Relaxed surfaces of Pt2Se3 (R-3m)

Miller indices refer to the conventional cell with roughly a = 3.8 Å, c = 51.3 Å. A slab's termination, or an adsorbate's site, needn't be the most stable one. Unless it was free, the lattice is the bulk crystal's, which may come from another functional.

A (0001) slab with COH3 added as an adsorbate (CH3OPt12Se18), relaxed in r2SCAN with the first 15 atoms held:
35
Lattice="0 6.4786 0 -5.6106 3.2393 0 0 0 28.3219" pbc="T T F"
Se 0 0 5.633
Se -1.87 3.239 5.633
Se -3.74 6.479 5.633
Pt -3.74 2.16 6.936
Pt 0 2.16 6.936
Pt -1.87 5.399 6.936
Se -1.87 1.08 8.229
Se -3.74 4.319 8.229
Se 0 4.319 8.229
Se 0 0 10.968
Se -1.87 3.239 10.968
Se -3.74 6.479 10.968
Pt -3.74 2.16 12.104
Pt 0 2.16 12.104
Pt -1.87 5.399 12.104
Pt -3.735 4.321 13.718
Pt -5.61 7.562 13.729
Pt -1.876 7.56 13.718
Se 0 0.026 14.882
Se -1.868 3.241 14.854
Se -3.742 6.481 14.854
Se -5.602 5.098 17.421
Se -3.755 8.461 17.548
Se -1.85 5.215 17.559
Pt -3.74 4.159 18.832
Pt -5.6 7.332 18.788
Pt -1.857 7.398 18.823
Se -1.858 3.089 20.11
Se -3.732 6.334 20.108
Se -5.606 9.694 20.215
O -5.47 4.417 21.669
H -1.804 7.422 22.405
C -0.759 0.875 22.724
H -0.574 6.359 23.14
H -0.578 1.624 23.497
